Relaxed structures from a DFT study of SiMe3(NHSiMe3) adsorbed on bare Si(100), with buckled dimers (p(2×2))

They can include metastable forms and reference structures, such as a clean host or a free molecule. Learned potentials proposed many of the starting structures, and made any amorphous part.

A slab (C6H35NSi58), relaxed in r2SCAN+rVV10 with the first 32 atoms held:
100
Lattice="10.8715 0 0 0 10.8715 0 0 0 33" pbc="T T F"
H 0.814 0.797 5.007
H 6.227 0.815 5
H 1.92 1.904 5.007
H 7.338 1.927 5
H 3.515 3.532 5.007
H 8.969 3.509 5
H 4.622 4.638 5.007
H 10.08 4.62 5
H 6.25 6.233 5.007
H 0.791 6.251 5
H 7.356 7.339 5.007
H 1.903 7.362 5
H 3.533 8.945 5
H 8.951 8.968 5.007
H 4.644 10.056 5
H 10.057 10.074 5.007
Si 0 0 5.929
Si 5.436 0 5.929
Si 2.718 2.718 5.929
Si 8.154 2.718 5.929
Si 0 5.436 5.929
Si 5.436 5.436 5.929
Si 2.718 8.154 5.929
Si 8.154 8.154 5.929
Si 4.077 1.359 7.287
Si 9.513 1.359 7.287
Si 1.359 4.077 7.287
Si 6.795 4.077 7.287
Si 4.077 6.795 7.287
Si 9.513 6.795 7.287
Si 1.359 9.513 7.287
Si 6.795 9.513 7.287
Si 8.131 0.025 8.635
Si 5.475 2.677 8.642
Si 10.843 2.749 8.639
Si 8.182 5.409 8.648
Si 0.032 8.119 8.649
Si 5.396 8.187 8.629
Si 2.71 5.444 8.651
Si 2.736 10.86 8.655
Si 1.364 1.397 9.924
Si 4.099 4.053 9.919
Si 6.769 6.793 9.882
Si 9.514 9.517 9.899
Si 6.807 1.348 10.098
Si 9.525 4.076 10.103
Si 1.368 6.776 10.097
Si 4.071 9.512 10.093
Si 10.829 0.059 11.219
Si 5.431 5.447 11.229
Si 8.069 8.208 11.184
Si 2.707 2.759 11.276
Si 8.183 2.702 11.499
Si 0.041 5.407 11.524
Si 2.735 8.12 11.499
Si 5.444 10.847 11.494
Si 9.393 6.867 12.645
Si 4.068 1.463 12.723
Si 6.668 4.056 12.722
Si 1.284 9.58 12.708
Si 9.596 1.283 12.792
Si 4.209 6.723 12.767
Si 6.852 9.427 12.781
Si 1.452 3.971 12.87
Si 10.009 8.985 13.414
Si 1.991 0.778 13.5
Si 7.341 6.148 13.47
Si 3.412 4.833 13.983
Si 5.047 3.078 14.101
Si 8.484 10.525 14.142
Si 0.383 2.296 14.186
Si 5.824 7.775 14.169
H 1.077 7.001 14.382
H 0.127 5.565 14.804
C 0.604 6.461 15.205
H 10.686 7.099 15.616
H 6.579 4.524 15.744
H 3.921 6.369 15.693
N 3.381 5.499 15.852
H 3.012 2.601 16.474
Si 1.786 6.077 16.569
C 6.239 4.795 16.742
H 2.616 8.382 16.762
H 6.529 5.83 16.943
H 0.843 3.845 16.973
H 4.575 2.112 17.102
Si 4.423 4.57 17.086
C 3.765 2.832 17.231
H 6.772 4.152 17.45
C 2.139 7.678 17.452
C 1.016 4.731 17.593
H 1.188 8.126 17.754
H 0.031 5.095 17.902
H 3.311 2.676 18.214
H 2.767 7.596 18.337
H 1.555 4.428 18.487
H 4.678 6.434 18.725
C 4.269 5.423 18.753
H 3.279 5.458 19.202
H 4.909 4.842 19.425

A slab (C6H35NSi58), relaxed in r2SCAN+rVV10 with the first 32 atoms held:
100
Lattice="10.8715 0 0 0 10.8715 0 0 0 33" pbc="T T F"
H 0.814 0.797 5.007
H 6.227 0.815 5
H 1.92 1.904 5.007
H 7.338 1.927 5
H 3.515 3.532 5.007
H 8.969 3.509 5
H 4.622 4.638 5.007
H 10.08 4.62 5
H 6.25 6.233 5.007
H 0.791 6.251 5
H 7.356 7.339 5.007
H 1.903 7.362 5
H 3.533 8.945 5
H 8.951 8.968 5.007
H 4.644 10.056 5
H 10.057 10.074 5.007
Si 0 0 5.929
Si 5.436 0 5.929
Si 2.718 2.718 5.929
Si 8.154 2.718 5.929
Si 0 5.436 5.929
Si 5.436 5.436 5.929
Si 2.718 8.154 5.929
Si 8.154 8.154 5.929
Si 4.077 1.359 7.287
Si 9.513 1.359 7.287
Si 1.359 4.077 7.287
Si 6.795 4.077 7.287
Si 4.077 6.795 7.287
Si 9.513 6.795 7.287
Si 1.359 9.513 7.287
Si 6.795 9.513 7.287
Si 8.145 0.013 8.632
Si 5.481 2.678 8.642
Si 10.827 2.764 8.637
Si 2.715 5.443 8.648
Si 0.054 8.103 8.648
Si 5.387 8.19 8.636
Si 8.166 5.427 8.653
Si 2.723 10.861 8.652
Si 1.346 1.406 9.908
Si 4.112 4.063 9.916
Si 6.753 6.805 9.906
Si 9.541 9.505 9.886
Si 6.824 1.339 10.083
Si 9.517 4.106 10.102
Si 1.389 6.763 10.112
Si 4.041 9.502 10.092
Si 10.869 0.02 11.219
Si 2.713 2.751 11.239
Si 8.143 8.17 11.184
Si 5.423 5.448 11.272
Si 5.427 10.854 11.447
Si 8.167 2.729 11.483
Si 0.042 5.415 11.541
Si 2.728 8.115 11.546
Si 4.058 1.453 12.685
Si 9.475 6.937 12.691
Si 6.776 9.374 12.706
Si 1.18 9.492 12.735
Si 9.679 1.407 12.754
Si 1.48 3.96 12.836
Si 6.645 4.029 12.759
Si 4.225 6.736 12.844
Si 7.43 6.106 13.44
Si 8.801 10.244 13.421
Si 2.025 0.655 13.458
Si 3.411 4.815 14.002
Si 10.313 8.65 14.114
Si 0.503 2.252 14.196
Si 5.022 3.022 14.152
Si 5.919 7.731 14.194
H 0.148 5.655 14.597
H 2.346 7.971 14.893
H 6.499 5.072 15.687
C 0.161 5.596 15.684
H 10.842 4.556 15.965
N 3.087 5.042 15.952
C 2.308 7.883 15.981
H 2.691 4.105 16.101
H 10.207 6.212 16.052
H 1.603 8.639 16.334
H 3.301 8.118 16.359
Si 1.728 6.193 16.466
H 6.432 3.571 16.616
C 6.231 4.639 16.651
Si 4.499 5.032 17.2
H 5.228 7.37 17.307
H 6.887 5.109 17.395
H 3.96 2.728 17.854
C 4.696 6.709 17.998
C 1.364 6.013 18.296
C 3.959 3.69 18.376
H 3.816 7.226 18.366
H 0.907 5.039 18.488
H 0.603 6.766 18.523
H 2.974 3.84 18.815
H 5.363 6.539 18.85
H 2.183 6.152 18.997
H 4.684 3.613 19.191

A slab (C6H35NSi58), relaxed in r2SCAN+rVV10 with the first 32 atoms held:
100
Lattice="10.8715 0 0 0 10.8715 0 0 0 33" pbc="T T F"
H 0.814 0.797 5.007
H 6.227 0.815 5
H 1.92 1.904 5.007
H 7.338 1.927 5
H 3.515 3.532 5.007
H 8.969 3.509 5
H 4.622 4.638 5.007
H 10.08 4.62 5
H 6.25 6.233 5.007
H 0.791 6.251 5
H 7.356 7.339 5.007
H 1.903 7.362 5
H 3.533 8.945 5
H 8.951 8.968 5.007
H 4.644 10.056 5
H 10.057 10.074 5.007
Si 0 0 5.929
Si 5.436 0 5.929
Si 2.718 2.718 5.929
Si 8.154 2.718 5.929
Si 0 5.436 5.929
Si 5.436 5.436 5.929
Si 2.718 8.154 5.929
Si 8.154 8.154 5.929
Si 4.077 1.359 7.287
Si 9.513 1.359 7.287
Si 1.359 4.077 7.287
Si 6.795 4.077 7.287
Si 4.077 6.795 7.287
Si 9.513 6.795 7.287
Si 1.359 9.513 7.287
Si 6.795 9.513 7.287
Si 8.135 0.022 8.646
Si 5.464 2.698 8.643
Si 8.178 5.406 8.637
Si 2.688 5.462 8.638
Si 0.037 8.113 8.632
Si 2.734 10.854 8.642
Si 10.844 2.752 8.657
Si 5.404 8.186 8.652
Si 1.383 1.381 9.925
Si 4.081 4.092 9.901
Si 6.789 6.782 9.899
Si 9.534 9.501 9.89
Si 6.801 1.367 10.092
Si 9.498 4.085 10.108
Si 1.348 6.779 10.096
Si 4.059 9.528 10.099
Si 0.016 -0.001 11.22
Si 5.436 5.439 11.244
Si 8.211 8.09 11.192
Si 2.73 2.767 11.251
Si 5.416 0.039 11.492
Si 8.126 2.726 11.523
Si 10.861 5.429 11.52
Si 2.706 8.154 11.489
Si 9.644 1.335 12.735
Si 1.416 3.975 12.742
Si 6.848 9.404 12.652
Si 4.053 1.531 12.813
Si 6.721 4.217 12.774
Si 4.014 6.63 12.758
Si 9.437 6.87 12.773
Si 1.207 9.497 12.762
Si 8.938 10.091 13.423
Si 1.956 0.715 13.458
Si 6.119 7.343 13.456
Si 4.796 3.504 14.003
Si 0.42 2.304 14.14
Si 7.772 5.854 14.142
Si 2.971 5.044 14.156
Si 10.448 8.516 14.19
H 6.711 0.998 14.324
C 6.929 0.887 15.387
H 7.891 1.373 15.586
H 7.042 10.692 15.601
H 3.933 10.858 15.649
H 6.479 3.635 15.682
H 4.353 6.591 15.762
N 5.505 3.353 15.872
H 3.144 1.509 16.054
C 3.93 0.816 16.36
Si 5.613 1.611 16.464
H 5.934 6.745 16.577
C 4.917 6.358 16.663
H 2.577 3.92 17.064
Si 4.964 4.572 17.174
H 3.651 0.414 17.338
H 4.427 6.873 17.498
C 3.346 3.945 17.838
H 7.307 4.535 18.018
C 6.222 1.422 18.216
H 6.343 0.341 18.346
H 3.426 2.951 18.283
H 7.193 1.881 18.396
C 6.314 4.581 18.475
H 3.005 4.629 18.621
H 5.52 1.761 18.977
H 6.254 5.549 18.98
H 6.247 3.807 19.233

A slab (C6H35NSi58), relaxed in r2SCAN+rVV10 with the first 32 atoms held:
100
Lattice="10.8715 0 0 0 10.8715 0 0 0 33" pbc="T T F"
H 0.814 0.797 5.007
H 6.227 0.815 5
H 1.92 1.904 5.007
H 7.338 1.927 5
H 3.515 3.532 5.007
H 8.969 3.509 5
H 4.622 4.638 5.007
H 10.08 4.62 5
H 6.25 6.233 5.007
H 0.791 6.251 5
H 7.356 7.339 5.007
H 1.903 7.362 5
H 3.533 8.945 5
H 8.951 8.968 5.007
H 4.644 10.056 5
H 10.057 10.074 5.007
Si 0 0 5.929
Si 5.436 0 5.929
Si 2.718 2.718 5.929
Si 8.154 2.718 5.929
Si 0 5.436 5.929
Si 5.436 5.436 5.929
Si 2.718 8.154 5.929
Si 8.154 8.154 5.929
Si 4.077 1.359 7.287
Si 9.513 1.359 7.287
Si 1.359 4.077 7.287
Si 6.795 4.077 7.287
Si 4.077 6.795 7.287
Si 9.513 6.795 7.287
Si 1.359 9.513 7.287
Si 6.795 9.513 7.287
Si 8.143 0.014 8.643
Si 5.484 2.671 8.641
Si 10.828 2.761 8.645
Si 2.709 5.445 8.645
Si 8.166 5.426 8.643
Si 0.044 8.11 8.643
Si 5.389 8.2 8.643
Si 2.727 10.86 8.644
Si 1.343 1.38 9.908
Si 4.104 4.054 9.899
Si 6.776 6.817 9.898
Si 9.535 9.499 9.9
Si 6.815 1.338 10.101
Si 9.49 4.096 10.099
Si 1.379 6.775 10.097
Si 4.054 9.536 10.101
Si 0 0.002 11.235
Si 2.724 2.717 11.226
Si 5.445 5.435 11.218
Si 8.151 8.165 11.219
Si 5.429 0.006 11.51
Si 8.146 2.725 11.509
Si 0 5.434 11.502
Si 2.72 8.149 11.505
Si 1.381 3.929 12.733
Si 4.237 6.774 12.726
Si 9.491 6.94 12.732
Si 9.656 1.367 12.763
Si 4.088 1.526 12.774
Si 6.623 4.069 12.764
Si 6.775 9.356 12.762
Si 1.213 9.509 12.764
Si 2.033 0.7 13.488
Si 7.45 6.112 13.515
Si 8.827 10.184 13.489
Si 3.369 4.793 13.632
Si 0.462 2.278 14.191
Si 5.856 7.701 14.222
Si 10.397 8.598 14.188
Si 5.001 3.159 14.271
H 2.024 6.247 15.042
H 9.419 4.805 15.356
H 2.158 4.667 15.928
C 2.489 5.707 15.872
H 3.579 5.812 15.889
H 8.368 6.157 15.869
C 8.773 5.176 16.157
H 7.94 4.482 16.292
H 1.978 8.867 16.386
H 10.623 7.429 16.915
H 3.513 8.431 17.142
C 2.428 8.388 17.261
N 0.115 6.624 17.423
Si 1.833 6.632 17.419
H 0.399 3.465 17.533
Si 9.762 5.436 17.736
H 2.155 8.977 18.139
C 10.547 3.831 18.265
H 9.773 3.065 18.359
H 8.124 6.996 18.745
H 2.39 4.696 18.883
C 2.563 5.773 18.901
H 3.644 5.933 18.921
C 8.582 6.051 19.047
H 0.172 3.918 19.233
H 7.777 5.333 19.224
H 2.148 6.169 19.83
H 9.098 6.221 19.994

A slab (C6H35NSi58), relaxed in r2SCAN+rVV10 with the first 32 atoms held:
100
Lattice="10.8715 0 0 0 10.8715 0 0 0 33" pbc="T T F"
H 0.814 0.797 5.007
H 6.227 0.815 5
H 1.92 1.904 5.007
H 7.338 1.927 5
H 3.515 3.532 5.007
H 8.969 3.509 5
H 4.622 4.638 5.007
H 10.08 4.62 5
H 6.25 6.233 5.007
H 0.791 6.251 5
H 7.356 7.339 5.007
H 1.903 7.362 5
H 3.533 8.945 5
H 8.951 8.968 5.007
H 4.644 10.056 5
H 10.057 10.074 5.007
Si 0 0 5.929
Si 5.436 0 5.929
Si 2.718 2.718 5.929
Si 8.154 2.718 5.929
Si 0 5.436 5.929
Si 5.436 5.436 5.929
Si 2.718 8.154 5.929
Si 8.154 8.154 5.929
Si 4.077 1.359 7.287
Si 9.513 1.359 7.287
Si 1.359 4.077 7.287
Si 6.795 4.077 7.287
Si 4.077 6.795 7.287
Si 9.513 6.795 7.287
Si 1.359 9.513 7.287
Si 6.795 9.513 7.287
Si 8.145 0.009 8.642
Si 5.477 2.678 8.641
Si 10.834 2.763 8.64
Si 8.163 5.427 8.647
Si 2.703 5.452 8.646
Si 0.049 8.106 8.645
Si 5.393 8.19 8.642
Si 2.728 10.859 8.646
Si 1.349 1.389 9.907
Si 4.094 4.062 9.9
Si 6.762 6.802 9.914
Si 9.536 9.489 9.899
Si 6.814 1.341 10.089
Si 9.511 4.11 10.09
Si 1.379 6.777 10.114
Si 4.045 9.511 10.092
Si -0.001 0.01 11.219
Si 2.695 2.758 11.229
Si 5.393 5.458 11.242
Si 8.148 8.153 11.22
Si 8.173 2.724 11.474
Si 0.014 5.428 11.529
Si 2.726 8.139 11.536
Si 5.431 10.852 11.471
Si 9.671 1.382 12.741
Si 4.033 1.451 12.695
Si 6.702 4.118 12.707
Si 6.779 9.358 12.737
Si 1.429 3.972 12.793
Si 4.187 6.732 12.813
Si 9.512 6.953 12.755
Si 1.199 9.519 12.754
Si 8.819 10.212 13.446
Si 1.971 0.712 13.498
Si 7.449 6.181 13.501
Si 4.935 3.212 13.965
Si 3.235 4.92 14.034
Si 0.434 2.31 14.199
Si 5.861 7.725 14.203
Si 10.375 8.653 14.173
H 2.432 8.159 15.136
H 6.642 0.348 15.355
H 7.854 1.643 15.427
H 10.802 5.837 15.378
N 2.977 5.17 15.729
C 6.981 1.216 15.928
Si 5.608 2.482 16.101
C 2.452 8.009 16.22
H 3.298 4.379 16.272
H 3.854 0.755 16.397
C 0.191 5.868 16.439
H 7.134 4.364 16.62
H 3.468 8.228 16.558
Si 2.003 6.258 16.683
H 1.765 8.737 16.659
H 7.299 0.862 16.913
C 4.142 1.66 16.94
H 10.844 4.88 16.855
H 10.407 6.601 16.916
H 3.253 2.293 17.002
C 6.233 3.952 17.082
H 5.499 4.758 17.142
H 4.41 1.361 17.958
H 6.493 3.647 18.1
C 2.462 5.934 18.465
H 2.278 4.891 18.74
H 3.516 6.153 18.651
H 1.869 6.556 19.14

A slab (C6H35NSi58), relaxed in r2SCAN+rVV10 with the first 32 atoms held:
100
Lattice="10.8715 0 0 0 10.8715 0 0 0 33" pbc="T T F"
H 0.814 0.797 5.007
H 6.227 0.815 5
H 1.92 1.904 5.007
H 7.338 1.927 5
H 3.515 3.532 5.007
H 8.969 3.509 5
H 4.622 4.638 5.007
H 10.08 4.62 5
H 6.25 6.233 5.007
H 0.791 6.251 5
H 7.356 7.339 5.007
H 1.903 7.362 5
H 3.533 8.945 5
H 8.951 8.968 5.007
H 4.644 10.056 5
H 10.057 10.074 5.007
Si 0 0 5.929
Si 5.436 0 5.929
Si 2.718 2.718 5.929
Si 8.154 2.718 5.929
Si 0 5.436 5.929
Si 5.436 5.436 5.929
Si 2.718 8.154 5.929
Si 8.154 8.154 5.929
Si 4.077 1.359 7.287
Si 9.513 1.359 7.287
Si 1.359 4.077 7.287
Si 6.795 4.077 7.287
Si 4.077 6.795 7.287
Si 9.513 6.795 7.287
Si 1.359 9.513 7.287
Si 6.795 9.513 7.287
Si 8.146 0.007 8.643
Si 5.479 2.672 8.637
Si 10.834 2.762 8.647
Si 8.165 5.429 8.647
Si 2.702 5.45 8.642
Si 0.046 8.102 8.641
Si 5.394 8.195 8.644
Si 2.728 10.866 8.646
Si 1.357 1.395 9.917
Si 4.097 4.058 9.889
Si 6.775 6.815 9.914
Si 9.536 9.485 9.898
Si 6.812 1.338 10.09
Si 9.499 4.104 10.097
Si 1.372 6.771 10.106
Si 4.051 9.526 10.093
Si 2.711 2.761 11.241
Si 5.411 5.448 11.213
Si 8.153 8.161 11.242
Si 0.01 10.868 11.209
Si 8.153 2.72 11.487
Si 10.87 5.428 11.528
Si 2.725 8.142 11.506
Si 5.436 10.865 11.491
Si 9.646 1.337 12.716
Si 4.059 1.487 12.727
Si 6.673 4.12 12.721
Si 4.184 6.722 12.739
Si 1.211 9.503 12.744
Si 1.403 3.96 12.784
Si 9.518 6.954 12.778
Si 6.768 9.36 12.772
Si 2.001 0.693 13.467
Si 7.446 6.178 13.504
Si 8.831 10.167 13.476
Si 4.881 3.282 14.02
Si 3.141 5.011 14
Si 0.434 2.248 14.136
Si 5.824 7.701 14.187
Si 10.425 8.626 14.207
H 7.384 0.995 15.185
H 10.512 4.808 15.314
H 8.12 2.585 15.432
N 2.714 5.648 15.551
H 3.314 6.432 15.79
C 7.427 1.856 15.859
H 10.372 6.43 16.013
H 4.708 0.292 16.117
Si 5.703 2.553 16.105
C 10.664 5.398 16.222
C 4.609 1.176 16.754
H 3.554 1.452 16.787
H 7.846 1.514 16.811
H 1.705 2.842 16.84
Si 1.56 5.315 16.824
H 6.504 4.765 16.885
H 9.99 4.997 16.986
C 5.781 4.032 17.255
H 4.816 4.535 17.331
C 1.836 3.632 17.585
H 1.675 7.643 17.657
H 4.912 0.889 17.765
H 2.829 3.53 18.027
C 1.851 6.656 18.091
H 6.096 3.73 18.258
H 1.099 3.452 18.373
H 2.872 6.633 18.48
H 1.173 6.544 18.941

A slab (C6H35NSi58), relaxed in r2SCAN+rVV10 with the first 32 atoms held:
100
Lattice="10.8715 0 0 0 10.8715 0 0 0 33" pbc="T T F"
H 0.814 0.797 5.007
H 6.227 0.815 5
H 1.92 1.904 5.007
H 7.338 1.927 5
H 3.515 3.532 5.007
H 8.969 3.509 5
H 4.622 4.638 5.007
H 10.08 4.62 5
H 6.25 6.233 5.007
H 0.791 6.251 5
H 7.356 7.339 5.007
H 1.903 7.362 5
H 3.533 8.945 5
H 8.951 8.968 5.007
H 4.644 10.056 5
H 10.057 10.074 5.007
Si 0 0 5.929
Si 5.436 0 5.929
Si 2.718 2.718 5.929
Si 8.154 2.718 5.929
Si 0 5.436 5.929
Si 5.436 5.436 5.929
Si 2.718 8.154 5.929
Si 8.154 8.154 5.929
Si 4.077 1.359 7.287
Si 9.513 1.359 7.287
Si 1.359 4.077 7.287
Si 6.795 4.077 7.287
Si 4.077 6.795 7.287
Si 9.513 6.795 7.287
Si 1.359 9.513 7.287
Si 6.795 9.513 7.287
Si 8.144 0.01 8.643
Si 5.476 2.678 8.637
Si 10.835 2.759 8.65
Si 8.165 5.423 8.644
Si 2.702 5.453 8.64
Si 0.05 8.105 8.637
Si 2.729 10.862 8.646
Si 5.394 8.19 8.65
Si 1.359 1.387 9.921
Si 4.095 4.066 9.89
Si 6.768 6.795 9.917
Si 9.541 9.489 9.891
Si 6.809 1.345 10.089
Si 9.498 4.103 10.097
Si 1.376 6.777 10.104
Si 4.048 9.527 10.098
Si 0.003 0.001 11.222
Si 2.711 2.767 11.234
Si 5.397 5.445 11.24
Si 8.157 8.148 11.211
Si 5.429 0.005 11.489
Si 8.145 2.725 11.49
Si 0.002 5.434 11.515
Si 2.716 8.152 11.518
Si 9.654 1.364 12.729
Si 4.024 1.479 12.737
Si 6.656 4.1 12.748
Si 6.798 9.365 12.717
Si 1.413 3.977 12.766
Si 4.176 6.741 12.765
Si 9.517 6.957 12.758
Si 1.183 9.495 12.768
Si 1.955 0.695 13.473
Si 7.45 6.166 13.465
Si 8.839 10.189 13.47
Si 3.137 5.019 14.01
Si 4.822 3.289 14.059
Si 5.872 7.711 14.144
Si 0.431 2.296 14.158
Si 10.393 8.614 14.232
H 7.138 0.752 14.775
H 4.325 10.553 15.333
H 2.297 8.173 15.399
H 10.851 5.768 15.473
N 5.183 2.882 15.698
C 7.247 0.791 15.865
H 8.088 1.451 16.091
Si 2.389 5.783 16.142
H 7.475 10.654 16.222
C 4.335 0.097 16.345
H 5.096 3.682 16.311
C 0.56 5.418 16.33
C 2.697 7.628 16.257
H 3.766 7.839 16.316
H 0.378 4.348 16.444
Si 5.628 1.429 16.548
H 3.333 0.474 16.568
H 4.54 10.134 17.022
H 0.178 5.934 17.218
H 2.212 8.028 17.153
H 3.178 3.884 17.57
C 3.288 4.97 17.579
H 4.353 5.219 17.594
C 5.799 1.902 18.344
H 6.535 2.699 18.476
H 2.86 5.341 18.515
H 4.85 2.246 18.762
H 6.13 1.046 18.938

A slab (H16Si56), relaxed in r2SCAN+rVV10 with the first 32 atoms held:
72
Lattice="10.8715 0 0 0 10.8715 0 0 0 26" pbc="T T F"
H 0.814 0.797 5.007
H 6.227 0.815 5
H 1.92 1.904 5.007
H 7.338 1.927 5
H 3.515 3.532 5.007
H 8.969 3.509 5
H 4.622 4.638 5.007
H 10.08 4.62 5
H 6.25 6.233 5.007
H 0.791 6.251 5
H 7.356 7.339 5.007
H 1.903 7.362 5
H 3.533 8.945 5
H 8.951 8.968 5.007
H 4.644 10.056 5
H 10.057 10.074 5.007
Si 0 0 5.929
Si 5.436 0 5.929
Si 2.718 2.718 5.929
Si 8.154 2.718 5.929
Si 0 5.436 5.929
Si 5.436 5.436 5.929
Si 2.718 8.154 5.929
Si 8.154 8.154 5.929
Si 4.077 1.359 7.287
Si 9.513 1.359 7.287
Si 1.359 4.077 7.287
Si 6.795 4.077 7.287
Si 4.077 6.795 7.287
Si 9.513 6.795 7.287
Si 1.359 9.513 7.287
Si 6.795 9.513 7.287
Si 8.133 0.021 8.645
Si 5.481 2.674 8.643
Si 10.834 2.752 8.642
Si 2.709 5.445 8.648
Si 8.169 5.414 8.642
Si 0.034 8.12 8.643
Si 5.402 8.192 8.642
Si 2.74 10.856 8.642
Si 1.355 1.374 9.902
Si 4.102 4.053 9.908
Si 6.78 6.799 9.901
Si 9.52 9.506 9.905
Si 6.806 1.348 10.112
Si 9.488 4.077 10.097
Si 1.37 6.784 10.088
Si 4.076 9.538 10.096
Si 10.831 0.048 11.222
Si 2.717 2.721 11.235
Si 5.433 5.438 11.236
Si 8.106 8.195 11.22
Si 8.158 2.711 11.53
Si 0.006 5.423 11.48
Si 2.731 8.149 11.48
Si 5.442 10.868 11.529
Si 9.43 6.851 12.718
Si 1.3 9.593 12.72
Si 9.604 1.287 12.787
Si 4.084 1.518 12.777
Si 1.352 3.935 12.761
Si 6.635 4.069 12.778
Si 4.221 6.804 12.762
Si 6.867 9.422 12.785
Si 1.992 0.806 13.491
Si 3.408 4.749 13.491
Si 7.345 6.161 13.491
Si 10.057 8.965 13.471
Si 8.513 10.512 14.126
Si 0.379 2.306 14.19
Si 4.976 3.177 14.227
Si 5.848 7.779 14.193

The free adsorbate (C6H19NSi2), relaxed in r2SCAN+rVV10:
28
C6H19NSi2
Si 1.395 -0.737 0.145
C 0.876 -2.533 0.238
H 0.802 -2.971 -0.76
H 1.594 -3.124 0.812
H -0.099 -2.641 0.718
C 3.07 -0.622 -0.676
H 3.038 -1.005 -1.699
H 3.815 -1.208 -0.133
H 3.424 0.41 -0.715
C 1.486 -0.058 1.886
H 0.513 -0.075 2.382
H 1.84 0.975 1.888
H 2.171 -0.65 2.498
C -2.231 -0.455 0.564
Si -1.292 0.811 -0.443
C -1.214 2.407 0.533
C -2.168 1.13 -2.062
N 0.288 0.199 -0.803
H -2.354 -1.389 0.011
H -3.226 -0.081 0.817
H -1.725 -0.689 1.504
H -0.701 2.262 1.486
H -0.671 3.178 -0.018
H -2.214 2.793 0.75
H -3.166 1.544 -1.896
H -2.279 0.211 -2.641
H -1.618 1.848 -2.676
H 0.644 0.468 -1.71
